Relaxed surfaces of Bi3Ir3O11 (Pn-3)

Miller indices refer to the conventional cell with roughly a = 9.5 Å. A slab's termination, or an adsorbate's site, needn't be the most stable one. Unless it was free, the lattice is the bulk crystal's, which may come from another functional.

A (100) slab with H added as an adsorbate (12 Bi, 1 H, 12 Ir and 44 O atoms, net moment 1.1 μB), relaxed in RPBE with the first 45 atoms held:
69
Lattice="9.5842 0 0 0 9.5842 0 0 0 24.8311" pbc="T T F"
O 9 2.433 6.136
Bi 9.497 0.074 6.604
O 0.73 7.386 6.841
O 7.332 0.495 7.179
Ir 7.441 2.576 7.258
O 7.133 4.408 7.253
Bi 1.148 3.639 7.536
O 7.173 7.237 7.511
O 1.404 1.334 7.744
Bi 4.163 1.272 7.709
O 3.377 3.314 7.759
O 5.852 2.396 8.687
Ir 7.138 5.698 8.722
O 2.372 5.867 8.683
Ir 0.867 7.191 8.696
O 9.196 8.847 8.739
O 9.177 5.609 8.839
O 5.171 5.661 8.785
O 2.398 8.437 8.776
Ir 7.162 8.723 8.76
O 5.155 8.777 8.841
O 8.556 2.379 8.857
Ir 3.903 7.148 8.862
O 3.378 1.414 9.752
O 1.414 3.378 9.752
Bi 1.134 1.134 10.031
Bi 3.658 3.658 10.031
O 7.188 7.188 10.086
O 7.128 0.393 10.346
Ir 7.188 2.396 10.282
O 7.249 4.399 10.346
O 0.82 7.128 10.772
O 3.972 7.249 10.772
Bi 4.792 0 11.166
Bi 0 4.792 11.166
O 5.612 2.335 11.559
O 8.764 2.457 11.559
O 2.335 5.186 11.985
Ir 2.396 7.188 12.049
O 2.457 9.191 11.985
O 2.396 2.396 12.245
Bi 5.926 5.926 12.3
Bi 8.45 8.45 12.3
O 8.17 6.206 12.579
O 6.206 8.17 12.579
O 4.379 0.814 13.458
O 0.383 0.862 13.524
Ir 8.696 2.339 13.475
O 0.369 3.977 13.502
O 3.761 7.164 13.472
Ir 2.346 0.899 13.607
O 7.168 1.031 13.648
Ir 5.66 2.372 13.584
Ir 2.385 3.925 13.578
O 4.421 4.025 13.644
O 1.056 7.181 13.644
O 7.24 3.585 13.799
Bi 8.951 6.039 14.62
O 6.208 6.155 14.57
O 8.184 8.109 14.572
O 2.422 2.435 14.842
Bi 5.987 8.485 14.779
Ir 2.636 7.371 15.061
O 2.354 9.209 15.076
O 2.56 5.284 15.164
O 5.503 2.391 15.623
Bi 4.707 5.003 15.745
H 4.613 2.025 15.792
O 4.222 7.212 16.201

A (100) slab (12 Bi, 12 Ir and 44 O atoms, net moment 0.1 μB), relaxed in RPBE with the first 45 atoms held:
68
Lattice="9.5842 0 0 0 9.5842 0 0 0 24.8311" pbc="T T F"
O 9 2.433 6.136
Bi 9.497 0.074 6.604
O 0.73 7.386 6.841
O 7.332 0.495 7.179
Ir 7.441 2.576 7.258
O 7.133 4.408 7.253
Bi 1.148 3.639 7.536
O 7.173 7.237 7.511
O 1.404 1.334 7.744
Bi 4.163 1.272 7.709
O 3.377 3.314 7.759
O 5.852 2.396 8.687
Ir 7.138 5.698 8.722
O 2.372 5.867 8.683
Ir 0.867 7.191 8.696
O 9.196 8.847 8.739
O 9.177 5.609 8.839
O 5.171 5.661 8.785
O 2.398 8.437 8.776
Ir 7.162 8.723 8.76
O 5.155 8.777 8.841
O 8.556 2.379 8.857
Ir 3.903 7.148 8.862
O 3.378 1.414 9.752
O 1.414 3.378 9.752
Bi 1.134 1.134 10.031
Bi 3.658 3.658 10.031
O 7.188 7.188 10.086
O 7.128 0.393 10.346
Ir 7.188 2.396 10.282
O 7.249 4.399 10.346
O 0.82 7.128 10.772
O 3.972 7.249 10.772
Bi 4.792 0 11.166
Bi 0 4.792 11.166
O 5.612 2.335 11.559
O 8.764 2.457 11.559
O 2.335 5.186 11.985
Ir 2.396 7.188 12.049
O 2.457 9.191 11.985
O 2.396 2.396 12.245
Bi 5.926 5.926 12.3
Bi 8.45 8.45 12.3
O 8.17 6.206 12.579
O 6.206 8.17 12.579
O 4.383 0.815 13.491
O 0.379 0.871 13.546
Ir 8.694 2.358 13.468
O 0.362 3.984 13.49
O 3.762 7.169 13.476
Ir 2.344 0.906 13.611
O 7.162 1.073 13.648
Ir 5.659 2.398 13.639
O 7.189 3.649 13.564
Ir 2.368 3.929 13.572
O 4.404 4.055 13.598
O 1.055 7.192 13.641
O 6.193 6.133 14.588
Bi 8.953 6.064 14.622
O 8.167 8.107 14.572
O 2.384 2.444 14.823
Bi 5.941 8.437 14.791
Ir 2.643 7.368 15.071
O 2.341 9.203 15.079
O 2.537 5.286 15.154
O 5.52 2.578 15.488
Bi 4.697 4.882 15.727
O 4.2 7.218 16.199

A (100) slab with N added as an adsorbate (12 Bi, 12 Ir, 1 N and 44 O atoms, net moment 0.8 μB), relaxed in RPBE with the first 45 atoms held:
69
Lattice="9.5842 0 0 0 9.5842 0 0 0 24.8311" pbc="T T F"
O 9 2.433 6.136
Bi 9.497 0.074 6.604
O 0.73 7.386 6.841
O 7.332 0.495 7.179
Ir 7.441 2.576 7.258
O 7.133 4.408 7.253
Bi 1.148 3.639 7.536
O 7.173 7.237 7.511
O 1.404 1.334 7.744
Bi 4.163 1.272 7.709
O 3.377 3.314 7.759
O 5.852 2.396 8.687
Ir 7.138 5.698 8.722
O 2.372 5.867 8.683
Ir 0.867 7.191 8.696
O 9.196 8.847 8.739
O 9.177 5.609 8.839
O 5.171 5.661 8.785
O 2.398 8.437 8.776
Ir 7.162 8.723 8.76
O 5.155 8.777 8.841
O 8.556 2.379 8.857
Ir 3.903 7.148 8.862
O 3.378 1.414 9.752
O 1.414 3.378 9.752
Bi 1.134 1.134 10.031
Bi 3.658 3.658 10.031
O 7.188 7.188 10.086
O 7.128 0.393 10.346
Ir 7.188 2.396 10.282
O 7.249 4.399 10.346
O 0.82 7.128 10.772
O 3.972 7.249 10.772
Bi 4.792 0 11.166
Bi 0 4.792 11.166
O 5.612 2.335 11.559
O 8.764 2.457 11.559
O 2.335 5.186 11.985
Ir 2.396 7.188 12.049
O 2.457 9.191 11.985
O 2.396 2.396 12.245
Bi 5.926 5.926 12.3
Bi 8.45 8.45 12.3
O 8.17 6.206 12.579
O 6.206 8.17 12.579
O 4.426 0.797 13.439
Ir 8.768 2.339 13.473
O 0.415 3.93 13.514
O 3.879 7.107 13.481
O 0.448 0.844 13.59
Ir 2.384 0.877 13.574
O 7.231 1.085 13.553
Ir 5.746 2.379 13.623
O 7.255 3.635 13.564
Ir 2.375 3.901 13.554
O 4.436 4.024 13.62
O 1.163 7.164 13.609
O 8.226 8.147 14.49
O 6.203 6.076 14.66
Bi 5.205 8.493 14.684
O 2.467 2.397 14.798
Bi 8.498 6.118 14.753
O 2.781 9.084 15.047
O 2.541 5.196 15.124
Ir 2.282 7.19 15.301
O 5.589 2.471 15.462
Bi 4.7 4.815 15.741
O 3.997 7.053 16.202
N 1.021 7.27 16.41

A (100) slab with N added as an adsorbate (12 Bi, 12 Ir, 1 N and 44 O atoms, net moment 1.9 μB), relaxed in RPBE with the first 45 atoms held:
69
Lattice="9.5842 0 0 0 9.5842 0 0 0 24.8311" pbc="T T F"
O 9 2.433 6.136
Bi 9.497 0.074 6.604
O 0.73 7.386 6.841
O 7.332 0.495 7.179
Ir 7.441 2.576 7.258
O 7.133 4.408 7.253
Bi 1.148 3.639 7.536
O 7.173 7.237 7.511
O 1.404 1.334 7.744
Bi 4.163 1.272 7.709
O 3.377 3.314 7.759
O 5.852 2.396 8.687
Ir 7.138 5.698 8.722
O 2.372 5.867 8.683
Ir 0.867 7.191 8.696
O 9.196 8.847 8.739
O 9.177 5.609 8.839
O 5.171 5.661 8.785
O 2.398 8.437 8.776
Ir 7.162 8.723 8.76
O 5.155 8.777 8.841
O 8.556 2.379 8.857
Ir 3.903 7.148 8.862
O 3.378 1.414 9.752
O 1.414 3.378 9.752
Bi 1.134 1.134 10.031
Bi 3.658 3.658 10.031
O 7.188 7.188 10.086
O 7.128 0.393 10.346
Ir 7.188 2.396 10.282
O 7.249 4.399 10.346
O 0.82 7.128 10.772
O 3.972 7.249 10.772
Bi 4.792 0 11.166
Bi 0 4.792 11.166
O 5.612 2.335 11.559
O 8.764 2.457 11.559
O 2.335 5.186 11.985
Ir 2.396 7.188 12.049
O 2.457 9.191 11.985
O 2.396 2.396 12.245
Bi 5.926 5.926 12.3
Bi 8.45 8.45 12.3
O 8.17 6.206 12.579
O 6.206 8.17 12.579
O 4.426 0.861 13.488
Ir 8.778 2.203 13.476
O 7.331 3.695 13.466
O 0.401 3.887 13.47
Ir 2.393 0.879 13.577
Ir 5.748 2.391 13.604
Ir 2.407 3.905 13.559
O 4.436 4.014 13.613
O 1.056 7.152 13.576
O 0.421 0.698 13.656
O 7.249 1.014 13.694
O 3.719 7.161 13.662
Bi 8.401 5.227 14.594
O 6.259 6.005 14.613
O 2.423 2.4 14.796
Bi 5.051 8.614 14.878
O 2.794 9.167 15.1
O 2.533 5.14 15.152
Ir 2.362 7.174 15.173
O 5.757 2.708 15.513
Bi 4.76 4.722 15.788
O 4.052 7.131 16.242
N 1.151 7.377 16.44
O 0.372 7.713 17.254

A (100) slab with O added as an adsorbate (12 Bi, 12 Ir and 45 O atoms, net moment 0.4 μB), relaxed in RPBE with the first 35 atoms held:
69
Lattice="9.5842 0 0 0 9.5842 0 0 0 24.8311" pbc="T T F"
O 9 2.433 6.136
Bi 9.497 0.074 6.604
O 0.73 7.386 6.841
O 7.332 0.495 7.179
Ir 7.441 2.576 7.258
O 7.133 4.408 7.253
Bi 1.148 3.639 7.536
O 7.173 7.237 7.511
O 1.404 1.334 7.744
Bi 4.163 1.272 7.709
O 3.377 3.314 7.759
O 5.852 2.396 8.687
Ir 7.138 5.698 8.722
O 2.372 5.867 8.683
Ir 0.867 7.191 8.696
O 9.196 8.847 8.739
O 9.177 5.609 8.839
O 5.171 5.661 8.785
O 2.398 8.437 8.775
Ir 7.162 8.723 8.76
O 5.155 8.777 8.841
O 8.556 2.379 8.857
Ir 3.903 7.148 8.862
O 3.378 1.414 9.752
O 1.414 3.378 9.752
Bi 1.134 1.134 10.031
Bi 3.658 3.658 10.031
O 7.188 7.188 10.086
O 7.128 0.393 10.346
Ir 7.188 2.396 10.282
O 7.249 4.399 10.346
O 0.82 7.128 10.772
O 3.972 7.249 10.772
Bi 4.792 0 11.166
Bi 0 4.792 11.166
O 8.753 2.483 11.503
O 5.664 2.32 11.604
Bi 6.083 6.085 11.836
O 2.333 5.156 11.975
Ir 2.372 7.184 12.018
O 2.454 9.179 11.987
O 2.331 2.308 12.228
O 8.131 6.135 12.641
O 6.102 8.136 12.607
Bi 8.551 8.589 12.845
Ir 8.705 2.335 13.426
O 0.359 3.941 13.432
O 4.376 0.788 13.462
Ir 2.336 3.851 13.523
O 0.981 7.266 13.489
O 0.374 0.814 13.577
Ir 2.365 0.829 13.6
O 3.677 7.158 13.629
O 7.229 1.025 13.654
Ir 5.672 2.341 13.695
O 7.232 3.592 13.721
O 4.374 3.943 13.665
O 2.343 2.377 14.798
Bi 8.337 5.85 14.829
O 7.949 7.978 14.79
Bi 5.364 8.222 14.768
O 2.424 5.185 15.008
O 6.097 6.047 14.983
O 2.486 9.095 15.046
Ir 2.215 7.196 15.127
O 5.535 2.372 15.517
Bi 4.488 4.821 15.822
O 0.804 7 16.232
O 3.824 6.994 16.269

A (100) slab with O2H added as an adsorbate (12 Bi, 1 H, 12 Ir and 46 O atoms, net moment 2 μB), relaxed in RPBE with the first 35 atoms held:
71
Lattice="9.5842 0 0 0 9.5842 0 0 0 24.8311" pbc="T T F"
O 9 2.433 6.136
Bi 9.497 0.074 6.604
O 0.73 7.386 6.841
O 7.332 0.495 7.179
Ir 7.441 2.576 7.258
O 7.133 4.408 7.253
Bi 1.148 3.639 7.536
O 7.173 7.237 7.511
O 1.404 1.334 7.744
Bi 4.163 1.272 7.709
O 3.377 3.314 7.759
O 5.852 2.396 8.687
Ir 7.138 5.698 8.722
O 2.372 5.867 8.683
Ir 0.867 7.191 8.696
O 9.196 8.847 8.739
O 9.177 5.609 8.839
O 5.171 5.661 8.785
O 2.398 8.437 8.775
Ir 7.162 8.723 8.76
O 5.155 8.777 8.841
O 8.556 2.379 8.857
Ir 3.903 7.148 8.862
O 3.378 1.414 9.752
O 1.414 3.378 9.752
Bi 1.134 1.134 10.031
Bi 3.658 3.658 10.031
O 7.188 7.188 10.086
O 7.128 0.393 10.346
Ir 7.188 2.396 10.282
O 7.249 4.399 10.346
O 0.82 7.128 10.772
O 3.972 7.249 10.772
Bi 4.792 0 11.166
Bi 0 4.792 11.166
O 8.747 2.484 11.504
O 5.665 2.305 11.614
Bi 6.068 6.09 11.791
O 2.322 5.159 11.984
Ir 2.375 7.184 12.016
O 2.467 9.184 12
O 2.318 2.309 12.237
O 8.123 6.114 12.64
O 6.135 8.127 12.618
Bi 8.635 8.503 12.861
Ir 8.672 2.316 13.424
O 0.323 3.927 13.428
O 4.363 0.819 13.499
Ir 2.3 3.861 13.54
O 0.999 7.233 13.511
O 0.352 0.804 13.554
Ir 2.353 0.842 13.616
O 3.704 7.204 13.618
O 7.191 1.045 13.733
Ir 5.647 2.365 13.698
O 7.222 3.615 13.708
O 4.334 3.964 13.658
O 2.29 2.392 14.817
Bi 8.269 5.672 14.785
O 7.986 7.901 14.821
Bi 5.464 8.197 14.758
O 2.348 5.187 15.049
O 6.077 6.001 14.99
O 2.335 9.142 15.042
Ir 2.301 7.215 15.098
O 5.507 2.504 15.545
Bi 4.46 4.724 15.808
O 3.833 7.023 16.242
H 9.072 8.372 16.275
O 0.792 7.01 16.355
O 0.229 8.229 16.923

A (100) slab with O2H added as an adsorbate (12 Bi, 1 H, 12 Ir and 46 O atoms, net moment 1.5 μB), relaxed in RPBE with the first 35 atoms held:
71
Lattice="9.5842 0 0 0 9.5842 0 0 0 24.8311" pbc="T T F"
O 9 2.433 6.136
Bi 9.497 0.074 6.604
O 0.73 7.386 6.841
O 7.332 0.495 7.179
Ir 7.441 2.576 7.258
O 7.133 4.408 7.253
Bi 1.148 3.639 7.536
O 7.173 7.237 7.511
O 1.404 1.334 7.744
Bi 4.163 1.272 7.709
O 3.377 3.314 7.759
O 5.852 2.396 8.687
Ir 7.138 5.698 8.722
O 2.372 5.867 8.683
Ir 0.867 7.191 8.696
O 9.196 8.847 8.739
O 9.177 5.609 8.839
O 5.171 5.661 8.785
O 2.398 8.437 8.775
Ir 7.162 8.723 8.76
O 5.155 8.777 8.841
O 8.556 2.379 8.857
Ir 3.903 7.148 8.862
O 3.378 1.414 9.752
O 1.414 3.378 9.752
Bi 1.134 1.134 10.031
Bi 3.658 3.658 10.031
O 7.188 7.188 10.086
O 7.128 0.393 10.346
Ir 7.188 2.396 10.282
O 7.249 4.399 10.346
O 0.82 7.128 10.772
O 3.972 7.249 10.772
Bi 4.792 0 11.166
Bi 0 4.792 11.166
O 5.604 2.324 11.498
O 8.788 2.511 11.532
O 2.371 5.148 11.995
Ir 2.408 7.144 12.01
O 2.48 9.17 11.993
Bi 8.345 8.347 12.093
O 2.397 2.381 12.273
O 8.238 6.172 12.688
O 6.221 8.198 12.813
Bi 5.786 5.928 12.879
O 0.447 0.911 13.433
O 4.396 0.882 13.417
O 7.212 1.009 13.452
Ir 5.672 2.42 13.528
O 7.212 3.604 13.495
O 0.396 4.018 13.521
O 3.737 7.089 13.49
Ir 2.39 0.88 13.585
Ir 8.749 2.38 13.568
Ir 2.404 3.914 13.6
O 4.43 4.002 13.67
O 1.234 7.059 13.692
O 8.385 8.175 14.578
Bi 9.099 6.078 14.676
O 2.419 2.414 14.839
O 2.496 9.103 14.927
Bi 6.507 9.136 14.887
O 6.151 5.915 14.994
O 2.635 5.202 15.182
Ir 2.685 7.253 15.219
O 8.858 2.317 15.525
O 5.537 2.5 15.487
H 9.13 0.434 15.835
Bi 4.772 4.469 15.963
O 8.394 1.017 16.125
O 3.119 7.134 16.909

A (100) slab (12 Bi, 12 Ir and 44 O atoms, net moment 0.2 μB), relaxed in RPBE with the first 35 atoms held:
68
Lattice="9.5842 0 0 0 9.5842 0 0 0 24.8311" pbc="T T F"
O 9 2.433 6.136
Bi 9.497 0.074 6.604
O 0.73 7.386 6.841
O 7.332 0.495 7.179
Ir 7.441 2.576 7.258
O 7.133 4.408 7.253
Bi 1.148 3.639 7.536
O 7.173 7.237 7.511
O 1.404 1.334 7.744
Bi 4.163 1.272 7.709
O 3.377 3.314 7.759
O 5.852 2.396 8.687
Ir 7.138 5.698 8.722
O 2.372 5.867 8.683
Ir 0.867 7.191 8.696
O 9.196 8.847 8.739
O 9.177 5.609 8.839
O 5.171 5.661 8.785
O 2.398 8.437 8.775
Ir 7.162 8.723 8.76
O 5.155 8.777 8.841
O 8.556 2.379 8.857
Ir 3.903 7.148 8.862
O 3.378 1.414 9.752
O 1.414 3.378 9.752
Bi 1.134 1.134 10.031
Bi 3.658 3.658 10.031
O 7.188 7.188 10.086
O 7.128 0.393 10.346
Ir 7.188 2.396 10.282
O 7.249 4.399 10.346
O 0.82 7.128 10.772
O 3.972 7.249 10.772
Bi 4.792 0 11.166
Bi 0 4.792 11.166
O 8.749 2.484 11.506
O 5.661 2.302 11.611
Bi 6.074 6.109 11.794
O 2.29 5.172 11.992
Ir 2.369 7.188 12.014
O 2.476 9.2 12.019
O 2.353 2.367 12.243
O 8.143 6.096 12.63
O 6.122 8.119 12.664
Bi 8.789 8.446 12.902
Ir 8.653 2.291 13.429
O 0.306 3.914 13.434
O 4.361 0.869 13.536
O 1.005 7.223 13.532
O 3.677 7.175 13.53
O 0.356 0.802 13.579
Ir 2.358 0.897 13.631
Ir 2.283 3.896 13.569
Ir 5.624 2.402 13.698
O 7.226 3.632 13.685
O 4.317 4.019 13.655
O 7.159 1.082 13.828
Bi 8.291 5.536 14.727
O 8.069 7.831 14.847
O 2.292 2.433 14.857
Bi 5.771 8.207 14.85
O 6.142 5.96 14.974
Ir 2.482 7.292 15.046
O 2.321 5.283 15.077
O 2.319 9.151 15.053
O 5.513 2.642 15.576
Bi 4.492 4.704 15.8
O 4.003 7.111 16.212

A (100) slab with O added as an adsorbate (12 Bi, 12 Ir and 45 O atoms, net moment 0.7 μB), relaxed in RPBE with the first 35 atoms held:
69
Lattice="9.5842 0 0 0 9.5842 0 0 0 24.8311" pbc="T T F"
O 9 2.433 6.136
Bi 9.497 0.074 6.604
O 0.73 7.386 6.841
O 7.332 0.495 7.179
Ir 7.441 2.576 7.258
O 7.133 4.408 7.253
Bi 1.148 3.639 7.536
O 7.173 7.237 7.511
O 1.404 1.334 7.744
Bi 4.163 1.272 7.709
O 3.377 3.314 7.759
O 5.852 2.396 8.687
Ir 7.138 5.698 8.722
O 2.372 5.867 8.683
Ir 0.867 7.191 8.696
O 9.196 8.847 8.739
O 9.177 5.609 8.839
O 5.171 5.661 8.785
O 2.398 8.437 8.775
Ir 7.162 8.723 8.76
O 5.155 8.777 8.841
O 8.556 2.379 8.857
Ir 3.903 7.148 8.862
O 3.378 1.414 9.752
O 1.414 3.378 9.752
Bi 1.134 1.134 10.031
Bi 3.658 3.658 10.031
O 7.188 7.188 10.086
O 7.128 0.393 10.346
Ir 7.188 2.396 10.282
O 7.249 4.399 10.346
O 0.82 7.128 10.772
O 3.972 7.249 10.772
Bi 4.792 0 11.166
Bi 0 4.792 11.166
O 8.763 2.469 11.494
O 5.624 2.308 11.553
O 2.362 5.153 11.985
Ir 2.387 7.175 12.013
O 2.434 9.176 12.007
O 2.341 2.32 12.229
Bi 6.14 5.733 12.398
O 8.253 6.191 12.636
O 6.14 8.086 12.608
Bi 8.355 8.64 12.661
Ir 8.736 2.371 13.425
O 4.406 0.767 13.457
O 7.251 1.025 13.538
O 7.169 3.648 13.477
Ir 2.379 3.866 13.536
O 0.403 3.954 13.484
Ir 2.37 0.839 13.605
O 0.398 0.869 13.62
Ir 5.696 2.334 13.624
O 4.422 3.939 13.637
O 1.023 7.208 13.605
O 3.718 7.198 13.597
O 6.114 6.054 14.694
O 8.001 8.082 14.732
O 2.423 2.39 14.801
Bi 8.899 6.12 14.83
Bi 5.523 8.287 14.753
O 2.548 5.191 15.055
Ir 2.391 7.233 15.14
O 2.531 9.144 15.062
O 5.649 2.406 15.453
Bi 4.632 4.838 15.788
O 4.005 7.036 16.252
O 0.941 7.067 16.267

A (100) slab (12 Bi, 12 Ir and 44 O atoms, net moment 0.1 μB), relaxed in RPBE with the first 35 atoms held:
68
Lattice="9.5842 0 0 0 9.5842 0 0 0 24.8311" pbc="T T F"
O 9 2.433 6.136
Bi 9.497 0.074 6.604
O 0.73 7.386 6.841
O 7.332 0.495 7.179
Ir 7.441 2.576 7.258
O 7.133 4.408 7.253
Bi 1.148 3.639 7.536
O 7.173 7.237 7.511
O 1.404 1.334 7.744
Bi 4.163 1.272 7.709
O 3.377 3.314 7.759
O 5.852 2.396 8.687
Ir 7.138 5.698 8.722
O 2.372 5.867 8.683
Ir 0.867 7.191 8.696
O 9.196 8.847 8.739
O 9.177 5.609 8.839
O 5.171 5.661 8.785
O 2.398 8.437 8.775
Ir 7.162 8.723 8.76
O 5.155 8.777 8.841
O 8.556 2.379 8.857
Ir 3.903 7.148 8.862
O 3.378 1.414 9.752
O 1.414 3.378 9.752
Bi 1.134 1.134 10.031
Bi 3.658 3.658 10.031
O 7.188 7.188 10.086
O 7.128 0.393 10.346
Ir 7.188 2.396 10.282
O 7.249 4.399 10.346
O 0.82 7.128 10.772
O 3.972 7.249 10.772
Bi 4.792 0 11.166
Bi 0 4.792 11.166
O 5.613 2.29 11.542
O 8.755 2.483 11.509
O 2.329 5.166 11.977
Ir 2.379 7.179 12.008
O 2.438 9.195 12.026
O 2.359 2.371 12.237
Bi 6.154 5.747 12.431
O 8.29 6.189 12.667
O 6.181 8.104 12.702
Bi 8.372 8.76 12.692
Ir 8.693 2.411 13.445
O 7.124 3.681 13.442
O 4.373 0.815 13.508
O 0.375 4.003 13.498
O 3.715 7.145 13.485
O 0.366 0.92 13.646
Ir 2.353 0.901 13.628
O 7.238 1.038 13.61
Ir 5.649 2.372 13.611
Ir 2.362 3.913 13.564
O 4.399 3.991 13.619
O 1.082 7.217 13.654
O 6.177 6.035 14.719
Bi 9.087 6.069 14.679
O 2.405 2.447 14.841
O 8.133 8.07 14.778
Bi 5.811 8.276 14.9
O 2.514 5.265 15.139
Ir 2.625 7.342 15.089
O 2.353 9.184 15.096
O 5.61 2.589 15.484
Bi 4.669 4.732 15.776
O 4.149 7.163 16.253
